Relaxed crystal structures

BaTiGeSi2O9 (Ama2), relaxed in r2SCAN:
{"group": "Ama2", "cell": {"a": 9.925, "b": 6.637, "c": 11.765}, "sites": [["Ba", "4a", 0, 0, 0], ["Ti", "4a", 0, 0, 0.3276], ["Ge", "4b", 0.25, 0.4296, 0.0164], ["Si", "4b", 0.25, 0.7584, 0.1983], ["Si", "4b", 0.25, 0.8176, 0.772], ["O", "4b", 0.25, 0.2657, 0.1355], ["O", "4b", 0.25, 0.6802, 0.0649], ["O", "4b", 0.25, 0.0647, 0.7838], ["O", "8c", 0.1135, 0.8879, 0.2096], ["O", "8c", 0.1154, 0.7388, 0.8346], ["O", "8c", 0.105, 0.3627, 0.9454]]}
